Relaxed structures: P-3m1 MgI2(0001) on C2/c BiVO4(010)

5 cells of MgI2(0001) on 3 of BiVO4(010), with [1-100] along [102]; the film is strained by +4.4% and +0.5% in the plane and −1.2% along its normal. The learned potential PET-MAD placed the film on the substrate, for up to three pairs of terminations. DFT then relaxed up to 6 Å on each side of the interface, with the rest of the substrate held and the rest of the film rigid, and the same atoms of each slab alone.

The interface (24 Bi, 30 I, 15 Mg, 96 O and 24 V atoms), relaxed in r2SCAN+rVV10:
189
Lattice="5.112 5.1177 0 -10.2192 5.1177 0 0 0 56" pbc="T T F"
O -4.593 3.979 7.223
O 0.517 3.979 7.223
O -8.202 6.263 7.218
O -3.092 6.263 7.218
O 2.019 6.263 7.218
O -4.592 9.097 7.223
Bi -1.269 2.562 8.194
V -8.943 5.119 8.16
V -3.833 5.119 8.16
V 1.277 5.119 8.16
Bi -6.378 7.68 8.194
Bi -1.268 7.68 8.194
O -7.614 4.291 9.046
O -2.504 4.291 9.046
O 2.606 4.291 9.046
O -0.035 0.831 9.066
O -5.144 5.949 9.066
O -0.033 5.949 9.066
O -2.525 1.801 10.005
O -5.131 3.322 9.999
O -0.02 3.321 9.999
O -7.634 6.919 10.005
O -2.524 6.919 10.005
O -5.129 8.439 9.999
V -3.831 2.558 10.901
V 1.279 2.558 10.901
Bi -6.384 5.117 10.903
Bi -1.274 5.117 10.903
Bi 3.837 5.117 10.903
V -3.83 7.675 10.901
O 0.594 1.327 11.847
O -3.151 3.794 11.841
O 1.96 3.794 11.841
O -4.515 6.445 11.847
O 0.595 6.445 11.847
O -3.149 8.912 11.841
O -1.99 1.288 12.949
O -5.674 3.829 12.949
O -0.564 3.829 12.949
O -7.099 6.406 12.949
O -1.988 6.406 12.949
O -5.672 8.947 12.949
V -1.277 2.559 13.871
Bi -8.942 5.118 13.866
Bi -3.831 5.118 13.866
Bi 1.279 5.118 13.866
V -6.386 7.677 13.871
V -1.275 7.677 13.871
O 0 1.835 14.787
O -2.554 3.282 14.787
O 2.557 3.282 14.787
O -5.109 6.953 14.787
O 0.002 6.953 14.787
O -2.552 8.4 14.787
O -5.109 4.394 15.825
O 0.001 4.394 15.825
O -7.663 5.841 15.825
O -2.553 5.841 15.825
O 2.557 5.841 15.825
O -5.108 9.512 15.825
Bi -3.832 2.559 16.746
Bi 1.278 2.559 16.746
V -6.386 5.118 16.741
V -1.276 5.118 16.741
V 3.834 5.118 16.741
Bi -3.83 7.677 16.746
O -0.564 1.271 17.663
O -7.1 3.847 17.663
O -1.989 3.847 17.663
O 3.121 3.847 17.663
O -5.673 6.388 17.663
O -0.563 6.388 17.663
O -4.544 3.847 18.731
O 0.566 3.847 18.731
O -8.228 6.388 18.731
O -3.118 6.388 18.731
O 1.992 6.388 18.731
O -4.543 8.965 18.731
Bi -1.277 2.559 19.648
Bi -6.386 7.677 19.648
Bi -1.275 7.677 19.648
V -8.942 5.118 19.653
V -3.831 5.118 19.653
V 1.279 5.118 19.653
O 0.001 0.724 20.569
O -7.665 4.394 20.569
O -2.554 4.394 20.569
O 2.556 4.394 20.569
O -5.108 5.841 20.569
O 0.002 5.841 20.569
O -2.555 1.835 21.608
O -5.109 3.282 21.608
O 0.001 3.282 21.608
O -7.664 6.953 21.608
O -2.553 6.953 21.608
O -5.107 8.4 21.608
V -3.832 2.559 22.523
V 1.278 2.559 22.523
Bi -6.386 5.118 22.528
Bi -1.276 5.118 22.528
Bi 3.834 5.118 22.528
V -3.83 7.676 22.523
O 0.565 1.288 23.445
O -3.119 3.83 23.445
O 1.992 3.83 23.445
O -4.543 6.406 23.445
O 0.567 6.406 23.445
O -3.117 8.947 23.445
O -5.697 3.794 24.541
O -5.693 8.916 24.545
O -1.956 1.328 24.573
O -0.596 3.795 24.553
O -7.062 6.448 24.568
O -1.961 6.441 24.559
V -1.283 2.572 25.509
Bi -8.939 5.117 25.486
Bi -3.838 5.114 25.48
Bi 1.271 5.115 25.495
V -6.386 7.694 25.5
V -1.281 7.687 25.491
O 0.028 1.798 26.408
O -2.595 3.315 26.393
O 2.523 3.314 26.387
O -5.091 6.909 26.408
O 0.015 6.913 26.404
O -2.575 8.442 26.38
O -5.092 4.282 27.319
O -0.005 4.281 27.31
O -5.104 9.392 27.285
O -7.748 5.931 27.399
O -2.65 5.943 27.359
O 2.475 5.932 27.372
Bi -3.903 2.54 28.215
Bi 1.215 2.527 28.213
V -6.364 5.142 28.243
V -1.302 5.121 28.218
V 3.847 5.129 28.209
Bi -3.895 7.647 28.211
O -0.451 1.177 29.116
O -5.545 6.314 29.139
O -0.523 6.278 29.145
O -7.021 4.029 29.244
O -2.014 3.989 29.183
O 3.182 4.009 29.207
I -4.487 3.47 31.937
I -3.498 7.578 31.943
I -7.638 6.584 31.972
I -0.373 4.469 32.056
I 3.629 5.55 32.121
Mg -5.209 5.882 33.542
Mg -9.299 4.891 33.645
Mg -1.072 6.882 33.581
Mg -2.109 2.805 33.683
Mg 1.953 3.836 33.712
I -6.886 4.169 35.194
I -2.826 5.221 35.22
I 0.278 2.122 35.349
I 1.251 6.265 35.317
I -5.844 8.228 35.26
I -4.532 3.469 38.785
I -0.444 4.493 38.785
I 3.645 5.516 38.785
I -7.598 6.54 38.785
I -3.509 7.564 38.785
Mg -2.144 2.793 40.419
Mg 1.944 3.816 40.419
Mg -9.298 4.84 40.419
Mg -5.21 5.863 40.419
Mg -1.121 6.887 40.419
I 0.244 2.115 42.051
I -6.91 4.162 42.051
I -2.821 5.186 42.051
I 1.267 6.209 42.051
I -5.887 8.257 42.051
I -4.545 3.455 45.545
I -0.457 4.479 45.545
I 3.632 5.502 45.545
I -7.611 6.526 45.545
I -3.522 7.549 45.545
Mg -2.16 2.774 47.18
Mg 1.929 3.798 47.18
Mg -9.314 4.821 47.18
Mg -5.225 5.845 47.18
Mg -1.137 6.868 47.18
I 0.229 2.099 48.8
I -6.925 4.146 48.8
I -2.836 5.17 48.8
I 1.253 6.193 48.8
I -5.901 8.24 48.8

The strained slab of P-3m1 MgI2(0001) alone (30 I and 15 Mg atoms), relaxed in r2SCAN+rVV10:
45
Lattice="5.112 5.1177 0 -10.2192 5.1177 0 0 0 30.24" pbc="T T F"
I -4.489 3.517 6.733
I -0.398 4.542 6.731
I 3.69 5.564 6.731
I -7.551 6.59 6.732
I -3.463 7.61 6.732
Mg -2.099 2.838 8.357
Mg 1.99 3.861 8.357
Mg -9.251 4.885 8.356
Mg -5.163 5.908 8.357
Mg -1.075 6.932 8.356
I 0.288 2.157 9.984
I -6.864 4.203 9.984
I -2.775 5.23 9.985
I 1.31 6.251 9.982
I -5.843 8.3 9.983
I -4.505 3.493 13.493
I -0.416 4.516 13.493
I 3.672 5.54 13.493
I -7.57 6.563 13.493
I -3.482 7.587 13.493
Mg -2.117 2.816 15.128
Mg 1.972 3.84 15.128
Mg -9.271 4.863 15.128
Mg -5.182 5.887 15.128
Mg -1.093 6.91 15.128
I 0.271 2.139 16.76
I -6.883 4.186 16.76
I -2.794 5.209 16.76
I 1.295 6.233 16.76
I -5.859 8.28 16.76
I -4.518 3.479 20.254
I -0.429 4.502 20.254
I 3.66 5.526 20.254
I -7.583 6.549 20.254
I -3.494 7.573 20.254
Mg -2.132 2.798 21.888
Mg 1.956 3.821 21.888
Mg -9.286 4.845 21.888
Mg -5.198 5.868 21.888
Mg -1.109 6.892 21.888
I 0.257 2.123 23.509
I -6.897 4.17 23.509
I -2.809 5.193 23.509
I 1.28 6.217 23.509
I -5.874 8.264 23.509

The interface (24 Bi, 30 I, 15 Mg, 96 O and 24 V atoms), relaxed in r2SCAN+rVV10:
189
Lattice="5.112 5.1177 0 -10.2192 5.1177 0 0 0 56" pbc="T T F"
O -2.704 1.825 7.26
O -4.987 3.328 7.289
O 0.123 3.328 7.289
O -7.813 6.943 7.26
O -2.702 6.943 7.26
O -4.986 8.445 7.289
V -3.836 2.559 8.215
V 1.275 2.559 8.215
Bi -6.378 5.098 8.246
Bi -1.267 5.098 8.246
Bi 3.843 5.098 8.246
V -3.834 7.677 8.215
O 0.452 1.229 9.101
O -3 3.873 9.112
O 2.111 3.873 9.112
O -4.657 6.346 9.101
O 0.453 6.346 9.101
O -2.998 8.99 9.112
O -2.035 1.259 10.057
O -5.629 3.86 10.058
O -0.518 3.86 10.058
O -7.144 6.377 10.057
O -2.034 6.377 10.057
O -5.627 8.977 10.058
V -1.28 2.558 10.957
Bi -8.939 5.119 10.961
Bi -3.829 5.119 10.961
Bi 1.282 5.119 10.961
V -6.389 7.675 10.957
V -1.278 7.675 10.957
O -0.042 1.871 11.897
O -2.513 3.245 11.902
O 2.597 3.245 11.902
O -5.151 6.989 11.897
O -0.04 6.989 11.897
O -2.512 8.363 11.902
O -5.109 4.394 12.989
O 0.001 4.394 12.989
O -7.663 5.841 12.989
O -2.553 5.841 12.989
O 2.557 5.841 12.989
O -5.108 9.512 12.989
Bi -3.832 2.559 13.91
Bi 1.278 2.559 13.91
V -6.386 5.118 13.905
V -1.276 5.118 13.905
V 3.834 5.118 13.905
Bi -3.83 7.677 13.91
O -0.564 1.271 14.827
O -7.1 3.847 14.827
O -1.989 3.847 14.827
O 3.121 3.847 14.827
O -5.673 6.388 14.827
O -0.563 6.388 14.827
O -4.544 3.847 15.895
O 0.566 3.847 15.895
O -8.228 6.388 15.895
O -3.118 6.388 15.895
O 1.992 6.388 15.895
O -4.543 8.965 15.895
Bi -1.277 2.559 16.812
V -8.942 5.118 16.817
V -3.831 5.118 16.817
V 1.279 5.118 16.817
Bi -6.386 7.677 16.812
Bi -1.275 7.677 16.812
O 0.001 0.724 17.733
O -7.665 4.394 17.733
O -2.554 4.394 17.733
O 2.556 4.394 17.733
O -5.108 5.841 17.733
O 0.002 5.841 17.733
O -2.555 1.835 18.771
O -5.109 3.282 18.771
O 0.001 3.282 18.771
O -7.664 6.953 18.771
O -2.553 6.953 18.771
O -5.107 8.4 18.771
V -3.832 2.559 19.687
V 1.278 2.559 19.687
Bi -6.386 5.118 19.692
Bi -1.276 5.118 19.692
Bi 3.834 5.118 19.692
V -3.83 7.676 19.687
O 0.565 1.288 20.609
O -3.119 3.83 20.609
O 1.992 3.83 20.609
O -4.543 6.406 20.609
O 0.567 6.406 20.609
O -3.117 8.947 20.609
O -1.99 1.288 21.677
O -5.674 3.829 21.677
O -0.564 3.829 21.677
O -7.099 6.406 21.677
O -1.988 6.406 21.677
O -5.672 8.947 21.677
V -1.277 2.559 22.599
Bi -8.942 5.118 22.594
Bi -3.831 5.118 22.594
Bi 1.279 5.118 22.594
V -6.386 7.677 22.599
V -1.275 7.677 22.599
O 0 1.835 23.515
O -2.554 3.282 23.515
O 2.557 3.282 23.515
O -5.109 6.953 23.515
O 0.002 6.953 23.515
O -2.552 8.4 23.515
O -5.151 4.432 24.597
O -0.037 4.427 24.602
O -7.615 5.797 24.624
O -2.506 5.802 24.617
O 2.596 5.806 24.619
O -5.146 9.546 24.594
Bi -3.837 2.57 25.541
V 3.846 5.124 25.547
Bi -3.838 7.686 25.528
Bi 1.27 2.567 25.55
V -6.37 5.125 25.56
V -1.262 5.127 25.554
O -0.538 1.309 26.442
O -5.638 6.442 26.436
O -0.516 6.431 26.439
O -7.16 3.823 26.463
O -2.036 3.829 26.465
O 3.064 3.834 26.459
O -4.698 3.875 27.336
O -4.681 8.957 27.347
O 0.448 3.83 27.362
O -8.133 6.489 27.444
O -2.999 6.489 27.424
O 2.067 6.52 27.459
Bi -1.323 2.631 28.28
V -8.946 5.118 28.274
V -3.829 5.132 28.264
V 1.281 5.119 28.285
Bi -6.414 7.769 28.273
Bi -1.318 7.76 28.26
O -7.795 4.291 29.185
O -2.697 4.286 29.176
O 2.471 4.342 29.186
O -4.931 5.851 29.244
O 0.139 0.666 29.252
O 0.139 5.751 29.273
I -2.974 1.738 31.927
I 1.081 2.729 31.93
I -1.99 5.852 32.011
I -5.048 8.807 31.961
I -6.061 4.726 32.062
Mg -0.616 1.021 33.542
Mg -3.673 4.101 33.634
Mg 0.414 5.128 33.559
Mg -6.734 7.153 33.624
Mg -2.647 8.166 33.672
I -1.274 3.413 35.214
I 2.792 4.444 35.199
I -8.481 5.469 35.232
I -4.364 6.483 35.295
I -0.223 7.475 35.273
I -3.021 1.676 38.753
I 1.068 2.7 38.753
I -6.086 4.747 38.753
I -1.998 5.771 38.753
I -5.063 8.841 38.753
Mg -0.633 1 40.388
Mg -3.698 4.07 40.388
Mg 0.39 5.094 40.388
Mg -6.763 7.141 40.388
Mg -2.675 8.165 40.388
I -1.31 3.393 42.02
I 2.779 4.417 42.02
I -8.464 5.44 42.02
I -4.375 6.464 42.02
I -0.287 7.487 42.02
I -3.034 1.662 45.514
I 1.055 2.686 45.514
I -6.099 4.733 45.514
I -2.01 5.756 45.514
I -5.076 8.827 45.514
Mg -0.649 0.981 47.148
Mg -3.714 4.052 47.148
Mg 0.375 5.075 47.148
Mg -6.779 7.122 47.148
Mg -2.691 8.146 47.148
I -1.325 3.377 48.769
I 2.764 4.4 48.769
I -8.479 5.424 48.769
I -4.39 6.447 48.769
I -0.301 7.471 48.769
